Relaxed structures: Rh3Au on amorphous SiO2

The learned potential PET-MAD made the oxide and the electrode by melting and quenching. DFT then relaxed the atoms toward forces of 0.1 eV/Å.

A periodic stack of oxide and electrode (Au21O68Rh62Si34), relaxed in r2SCAN:
185
Lattice="10.5 0 0 0 10.5 0 0 0 25.2244" pbc="T T T"
Si 6.807 5.728 0.301
Si 4.059 6.854 0.416
O 9.182 3.523 0.484
O 3.204 5.506 0.78
O 5.603 0.205 0.896
Si 4.258 1.15 0.92
O 5.572 6.565 0.859
Si 0.567 8.008 0.918
O 8.195 0.375 0.956
O 0.848 6.42 1.023
O 9.449 8.172 0.961
O 2.971 0.232 1.235
O 3.599 8.157 1.225
O 1.133 3.746 1.261
O 7.983 5.892 1.41
Si 1.796 5.224 1.527
Si 10.142 3.266 1.76
Si 8.619 7.248 2.001
Si 2.875 9.339 2.032
O 4.351 2.308 2.058
O 1.312 8.873 2.092
O 10.006 1.706 2.284
Si 8.513 1.005 2.41
O 7.56 2.285 2.65
O 7.434 8.108 2.675
O 9.67 4.253 2.951
O 1.916 5.261 3.142
O 9.762 6.962 3.103
O 5.84 4.122 3.412
O 3.65 9.678 3.437
Si 4.659 2.94 3.531
O 8.174 10.433 3.601
O 3.659 7.185 3.865
Si 6.959 3.018 3.96
Si 7.529 8.98 4.034
O 3.275 3.324 4.276
Si 4.346 8.595 4.438
O 5.707 2.028 4.46
Si 2.094 4.41 4.51
Si 9.635 4.265 4.57
O 5.955 8.908 4.573
Si 9.882 7.214 4.684
O 8.223 3.468 4.902
O 0.659 3.726 4.941
O 0.943 7.601 5.006
O 8.675 8.287 5.016
Si 2.532 7.15 5.116
O 9.492 5.734 5.281
O 2.5 5.582 5.578
O 3.425 8.38 5.835
Au 10.339 1.679 7.028
Au 8.004 0.2 7.533
Au 6.463 8.454 7.523
Au 6.53 2.66 7.583
Au 5.021 0.37 7.725
Rh 7.985 6.182 7.67
Au 3.79 2.888 7.839
Rh 5.257 5.18 8.204
Au 10.309 4.377 8.254
Au 2.422 5.221 8.297
Rh 4.065 7.467 8.546
Rh 1.475 7.772 8.717
Rh 2.725 9.9 8.835
Rh 0.053 10.103 8.941
Rh 1.656 1.769 8.956
Rh 8.829 2.21 9.126
Rh 9.678 7.021 9.192
Rh 7.544 4.409 9.316
Rh 6.578 6.866 9.707
Rh 8.038 9.067 9.784
Rh 5.236 9.32 9.993
Rh 6.733 1.026 10.071
Rh 5.376 3.351 10.223
Rh 3.901 1.245 10.257
Rh 4.2 5.796 10.528
Rh 2.574 3.64 10.58
Rh 1.39 6.082 10.738
Rh 0.161 2.701 10.808
Rh 9.536 5.041 10.804
Rh 2.938 8.235 10.869
Rh 0.132 8.627 11.004
Rh 1.525 0.305 11.139
Rh 9.237 0.486 11.171
Rh 8.042 2.948 11.534
Rh 6.592 5.175 11.745
Au 8.291 7.249 11.856
Rh 5.387 7.624 11.957
Rh 6.896 9.788 12.024
Rh 5.647 1.7 12.296
Rh 4.097 10.063 12.282
Rh 4.37 4.037 12.519
Rh 2.867 1.947 12.63
Rh 1.019 4.332 12.64
Rh 2.908 6.337 12.873
Rh 0.238 6.868 12.995
Rh 1.769 8.986 13.082
Rh 9.401 9.348 13.232
Au 0.216 1.709 13.3
Rh 8.916 4.861 13.255
Rh 8.037 1.154 13.522
Rh 6.688 3.602 13.88
Rh 5.353 5.9 13.96
Rh 6.877 8.048 14.053
Rh 4.146 8.275 14.209
Rh 5.736 10.422 14.332
Rh 2.761 4.005 14.474
Rh 4.591 2.222 14.633
Rh 3.036 0.126 14.691
Rh 9.009 3.049 15.033
Rh 0.519 10.178 15.034
Rh 9.137 7.448 15.059
Au 0.394 5.126 15.235
Rh 1.209 7.755 15.301
Rh 7.527 5.553 15.384
Rh 3.265 6.23 15.544
Rh 8.109 9.823 15.45
Rh 6.874 1.718 15.839
Au 1.404 2.118 15.835
Rh 5.165 4.258 16.064
Rh 5.591 7.331 16.153
Rh 3.346 8.771 16.579
Au 9.501 1.057 16.956
Au 5.74 9.976 17.035
Au 3.893 1.499 17.123
Rh 10.085 8.845 17.079
Rh 7.651 8.013 17.249
Au 2.625 4.095 17.313
Rh 1.621 10.272 17.344
Au 7.589 3.833 17.399
Au 10.337 3.651 17.508
Au 9.469 6.168 17.586
Au 1.628 6.898 17.824
Au 4.35 6.058 18.106
O 7.726 0.297 19.471
O 9.618 2.119 19.834
O 2.014 2.417 19.928
O 6.876 7.893 19.88
O 7.204 2.971 20.211
O 4.642 3.126 20.157
Si 8.14 1.65 20.346
Si 7.261 9.434 20.29
O 1.62 6.316 20.427
Si 0.502 2.494 20.577
O 6.022 5.387 20.598
Si 3.288 2.724 20.931
Si 5.953 3.773 20.87
Si 6.704 6.777 21.124
O 0.338 4.017 21.184
O 6.19 10.1 21.386
Si 1.561 5.036 21.517
O 8.399 9.243 21.497
O 3.359 7.934 21.627
O 0.604 1.332 21.673
O 2.852 4.087 21.719
O 8.139 6.31 21.744
Si 1.863 7.371 21.694
O 8.101 1.257 21.948
O 3.609 1.516 21.959
O 0.901 8.618 22.031
O 5.811 7.563 22.239
Si 7.506 10.295 22.403
O 5.792 3.512 22.482
O 1.598 6.12 22.753
Si 4.421 8.186 22.825
Si 0.52 1.13 23.247
O 8.174 3.538 23.284
Si 8.72 6.399 23.264
O 4.243 9.756 23.299
Si 3.506 0.718 23.364
Si 0.091 8.848 23.426
O 9.392 7.818 23.483
O 10.026 10.378 23.552
O 1.943 0.578 23.74
O 9.817 5.273 23.744
O 0.123 2.578 23.847
Si 6.679 3.294 23.82
O 7.194 9.941 23.941
Si 9.518 3.725 24.138
O 4.026 7.232 24.072
O 7.406 6.379 24.187
O 6.699 1.833 24.45
O 4.075 1.637 24.597
O 1.06 8.552 24.698
O 6.306 4.257 25.074
Si 6.921 0.441 25.201

A periodic stack of oxide and electrode (Au21O68Rh62Si34), relaxed in r2SCAN:
185
Lattice="10.5 0 0 0 10.5 0 0 0 27.082" pbc="T T T"
O 7.55 7.618 0.086
O 5.976 5.471 0.37
Si 4.203 8.601 0.47
Si 5.886 3.917 0.808
O 10.074 4.065 0.845
O 7.41 3.394 0.933
Si 0.957 4.93 0.942
Si 6.557 6.815 1.064
O 7.927 10.075 1.122
O 2.296 4.041 1.17
O 5.315 7.811 1.342
O 3.476 9.655 1.439
Si 8.858 3.35 1.661
O 9.249 1.798 1.842
O 3.149 1.73 1.941
O 4.88 3.798 2.086
Si 3.319 3.313 2.192
O 0.764 5.916 2.208
Si 8.683 0.36 2.312
O 7.419 6.385 2.369
Si 3.25 0.253 2.584
O 9.914 9.932 2.753
O 8.6 4.086 3.089
O 1.917 10.368 3.387
O 7.665 0.601 3.544
Si 8.097 5.547 3.584
O 4.456 0.296 3.666
O 2.899 3.702 3.699
Si 0.515 6.451 3.709
O 0.876 8.007 3.742
Si 0.59 9.57 3.787
O 9.447 6.269 4.132
O 5.461 7.64 4.269
O 6.91 5.391 4.7
O 1.576 5.749 4.713
O 0.693 2.024 4.85
Si 2.775 4.702 4.956
Si 7.407 0.505 5.137
Si 5.595 6.238 5.138
O 4.23 5.386 5.226
Si 4.545 0.545 5.265
O 0.118 9.989 5.289
O 6.005 1.257 5.505
O 7.186 9.42 5.509
Si 5.813 8.552 5.614
Si 10.317 0.99 5.813
O 3.248 1.352 5.772
O 8.709 1.161 5.89
Si 1.885 2.195 6.006
O 4.615 9.576 5.977
O 2.318 3.737 6.189
O 5.91 7.152 6.509
O 0.826 1.434 7.087
Au 7.362 6.682 8.47
Au 10.107 6.763 8.736
Au 1.012 9.209 8.717
Au 8.5 9.193 8.658
Au 3.706 1.578 8.834
Au 2.415 6.823 8.836
Au 6.075 3.026 9.003
Au 3.435 4.292 8.982
Au 8.462 1.533 9.053
Au 0.704 4.254 9.144
Au 8.528 4.307 9.139
Au 6.067 0.222 9.309
Rh 1.099 1.543 9.413
Rh 3.64 9.398 9.476
Rh 5.845 8.222 10.123
Au 5.453 5.507 10.278
Rh 9.981 10.393 10.559
Rh 7.802 6.547 11.113
Rh 9.808 2.617 11.171
Rh 2.207 3.167 11.195
Rh 3.668 7.428 11.192
Rh 3.479 0.797 11.338
Au 1.461 5.891 11.341
Rh 10.082 7.918 11.271
Rh 1.802 9.186 11.346
Rh 7.8 9.191 11.325
Rh 4.757 3.108 11.484
Rh 7.305 3.59 11.507
Rh 6.357 1.036 12.001
Rh 9.584 5.041 12.067
Rh 1.015 1.02 12.263
Rh 4.872 9.423 12.267
Rh 8.821 0.623 12.728
Rh 5.726 7.007 12.754
Au 3.509 5.12 12.99
Rh 0.735 3.371 13.267
Rh 8.844 7.511 13.398
Rh 2.232 7.671 13.385
Rh 3.224 2.342 13.452
Rh 7.427 5.314 13.482
Rh 0.153 9.384 13.465
Rh 8.689 3.006 13.564
Rh 6.03 3.008 13.733
Rh 7.015 9.492 13.69
Rh 2.757 10.181 13.666
Rh 0.536 5.859 14.04
Rh 5.082 0.675 14.4
Rh 4.534 8.386 14.612
Rh 10.312 1.294 14.739
Rh 5.283 5.295 14.972
Rh 7.607 1.202 15.207
Rh 6.866 7.306 15.208
Rh 2.254 4.089 15.301
Rh 10.165 3.843 15.506
Rh 8.828 9.199 15.469
Rh 2.199 1.374 15.646
Rh 9.078 6.241 15.631
Rh 2.868 6.577 15.618
Rh 0.647 8.01 15.631
Rh 4.448 2.901 15.771
Rh 7.521 3.977 15.769
Rh 2.77 9.287 16.192
Rh 6.228 9.604 16.207
Rh 0.186 10.316 16.783
Rh 4.447 0.622 16.93
Rh 4.908 7.294 16.942
Rh 9.284 2.056 17.101
Rh 0.651 5.62 17.122
Rh 6.615 2.235 17.361
Rh 1.305 2.989 17.477
Rh 5.49 4.579 17.47
Rh 7.297 6.17 17.536
Rh 3.029 4.973 17.719
Rh 8.175 10.442 17.715
Rh 9.103 4.488 17.829
Au 9.457 7.914 17.888
Rh 2.165 7.444 17.951
Rh 3.949 2.691 18.31
Au 2.135 0.548 18.369
Au 6.828 8.435 18.818
Au 4.107 9.113 18.831
Au 5.92 0.618 19.311
Au 4.739 6.396 19.42
O 1.022 7.802 20.013
O 1.698 2.425 20.718
O 1.176 5.188 20.871
Si 0.68 6.674 21.234
Si 1.446 8.923 21.2
O 2.527 10.166 21.213
Si 1.016 3.696 21.508
O 9.954 3.372 21.641
O 0.026 9.617 21.566
Si 2.3 1.237 21.704
O 9.646 6.613 21.783
O 7.365 3.193 22.234
O 3.604 1.988 22.337
O 1.59 7.635 22.257
O 9.012 0.991 22.435
O 4.488 7.296 22.413
Si 8.86 2.579 22.513
O 7.298 7.75 22.557
Si 10.329 0.141 22.796
O 1.157 1.074 22.86
O 4.208 4.693 22.875
O 1.778 3.777 22.954
Si 8.58 6.835 22.997
Si 3.326 3.36 23.212
Si 5.826 7.837 23.236
O 7.906 5.477 23.522
Si 4.205 6.15 23.602
Si 7.493 3.951 23.708
O 5.589 9.33 23.788
O 8.857 3.102 24.087
O 10.223 9.928 24.213
O 9.344 7.478 24.264
O 5.564 6.672 24.399
O 2.967 6.189 24.643
O 3.689 2.958 24.729
O 6.238 3.693 24.656
O 5.587 1.127 24.996
Si 10.249 8.559 25.051
Si 5.825 10.055 25.211
Si 5.174 2.644 25.287
O 1.241 8.017 25.264
O 7.348 9.794 25.673
Si 2.158 6.854 25.891
O 4.84 9.448 26.332
O 9.659 8.916 26.513
O 1.221 5.767 26.658
O 5.138 2.949 26.851
Si 8.114 9.11 26.921
O 3.168 7.513 26.963

A periodic stack of oxide and electrode (Au21O68Rh62Si34), relaxed in r2SCAN:
185
Lattice="10.5 0 0 0 10.5 0 0 0 27.9056" pbc="T T T"
O 4.774 1.723 0.165
Si 9.087 7.72 0.933
O 7.693 8.543 0.875
Si 6.21 9.11 1.096
O 2.7 0.464 1.152
O 10.074 8.799 1.577
Si 5.337 1.546 1.666
O 6.1 0.123 1.76
O 9.321 6.356 1.806
O 5.595 7.97 2.042
O 5.967 2.979 2.209
O 0.503 0.516 2.294
O 1.469 6.202 2.377
O 3.671 4.585 2.453
Si 2.078 0.863 2.631
O 4.032 1.822 2.72
Si 10.038 9.855 2.777
Si 10.438 5.823 2.874
Si 4.577 3.378 3.044
O 10.388 4.219 3.094
Si 2.825 5.796 3.185
O 1.666 2.303 3.347
O 8.576 10.447 3.25
O 3.841 6.997 3.529
Si 5.353 7.565 3.561
O 2.639 10.264 3.715
Si 0.331 2.962 4.029
O 0.135 9.137 4.093
O 9.454 2.143 4.293
O 6.379 6.49 4.273
O 10.084 6.485 4.304
O 5.567 8.919 4.431
Si 8.482 0.88 4.603
O 4.765 3.663 4.596
O 2.287 5.334 4.614
O 6.932 1.31 4.965
Si 2.919 10.257 5.314
O 4.046 0.955 5.458
O 0.885 3.349 5.521
Si 0.014 9.54 5.651
O 9.216 0.028 5.807
Si 6.728 6.329 5.88
Si 9.929 6.592 5.903
Si 5.603 1.181 5.965
Si 1.758 4.638 5.952
Si 5.296 8.925 6.045
O 1.432 10.286 6.032
O 3.659 8.98 6.055
Si 4.755 3.918 6.201
O 8.333 6.214 6.185
O 10.227 8.12 6.401
O 5.856 5.085 6.454
O 0.612 5.655 6.589
O 6.075 7.636 6.624
O 3.202 4.239 6.686
O 5.918 10.267 6.72
O 5.431 2.56 6.814
Au 2.144 0.745 9.271
Au 7.43 1.4 9.277
Au 2.221 8.409 9.29
Au 9.949 0.282 9.401
Au 4.859 0.591 9.4
Au 9.881 2.922 9.438
Au 2.19 5.524 9.434
Au 4.9 5.539 9.381
Au 4.887 8.278 9.424
Au 10.076 8.127 9.452
Rh 10.039 5.515 9.701
Rh 7.585 5.625 9.652
Rh 7.487 8.229 9.747
Au 6.165 4.121 11.356
Rh 0.892 1.6 11.539
Rh 3.518 1.615 11.525
Rh 0.933 4.126 11.462
Rh 3.516 4.163 11.491
Rh 0.915 6.797 11.547
Rh 3.553 6.835 11.495
Rh 0.878 9.498 11.53
Rh 3.537 9.521 11.499
Rh 6.132 1.53 11.629
Rh 8.799 4.211 11.621
Rh 6.18 6.841 11.58
Rh 8.786 6.843 11.645
Rh 6.166 9.481 11.604
Rh 8.758 9.477 11.645
Rh 8.751 1.571 11.667
Rh 2.218 0.284 13.406
Rh 2.222 2.875 13.432
Rh 4.793 2.895 13.416
Rh 2.237 5.47 13.412
Rh 4.794 5.535 13.446
Rh 4.773 0.232 13.47
Rh 7.448 0.238 13.53
Rh 10.134 0.236 13.505
Rh 7.476 2.921 13.511
Rh 10.126 2.899 13.509
Rh 10.111 5.513 13.547
Au 2.278 8.129 13.482
Rh 10.105 8.117 13.517
Rh 4.879 8.152 13.476
Rh 7.468 5.526 13.557
Rh 7.469 8.124 13.578
Rh 6.019 4.26 15.317
Rh 1.086 1.542 15.41
Rh 1.046 4.162 15.385
Rh 1.006 6.765 15.413
Rh 5.994 6.806 15.421
Rh 1.047 9.445 15.44
Au 6.023 1.56 15.461
Rh 8.748 4.263 15.544
Rh 8.781 6.837 15.531
Rh 8.816 9.423 15.474
Au 8.792 1.6 15.555
Rh 6 9.411 15.556
Rh 3.484 5.494 15.727
Rh 3.447 0.067 15.765
Rh 3.554 8.049 15.838
Au 3.527 2.804 15.914
Rh 10.315 0.148 17.333
Rh 10.399 2.849 17.321
Rh 10.272 5.505 17.343
Rh 10.288 8.092 17.33
Rh 7.557 8.193 17.345
Rh 7.213 5.682 17.411
Rh 7.485 0.272 17.471
Rh 5.912 3.168 17.552
Rh 2.204 6.695 17.72
Rh 4.688 0.842 17.797
Rh 5.072 7.532 17.777
Rh 2.097 4.178 17.883
Rh 4.454 5.217 18.029
Au 2.309 9.312 18.028
Au 2.047 1.466 18.254
Rh 8.235 3.547 18.282
Rh 4.053 2.966 19.165
Au 5.947 9.528 19.24
Au 9.234 1.373 19.438
Rh 6.534 1.696 19.474
Au 0.044 4.026 19.701
Au 6.345 4.45 19.932
O 9.101 8.96 20.53
O 1.461 8.155 21.08
O 7.05 7.421 21.391
Si 0.033 8.862 21.397
O 4.277 7.961 21.586
O 0.423 10.423 21.598
O 2.696 5.952 21.783
Si 2.704 7.562 21.945
Si 8.221 8.468 21.855
O 5.267 5.542 22.095
Si 5.613 7.15 22.128
O 0.995 2.305 22.503
O 9.68 8.085 22.603
O 3.273 3.644 22.735
Si 3.79 5.165 22.698
Si 0.512 0.819 22.914
O 7.459 9.428 22.954
Si 1.831 3.338 23.429
O 2.453 7.892 23.528
O 5.844 7.564 23.678
O 0.969 4.688 23.757
O 9.666 0.755 23.88
O 1.421 0.083 24.086
O 3.808 5.782 24.208
Si 6.742 8.774 24.282
O 2.119 2.639 24.848
Si 2.993 7.054 24.827
Si 0.11 0.119 25.098
O 9.848 6.377 25.052
O 5.726 9.734 25.109
Si 0.611 5.367 25.21
O 7.863 8.145 25.266
O 10.23 9.15 25.629
O 1.807 6.362 25.691
Si 9.356 7.767 25.764
O 3.814 8.032 25.807
O 0.275 1.287 26.227
Si 1.234 2.624 26.203
O 0.465 4.078 26.241
Si 4.596 9.38 26.244
O 3.513 0.071 26.515
O 9.416 7.357 27.318
O 2.316 2.398 27.374
O 5.393 9.12 27.622
Si 3.288 1.147 27.719
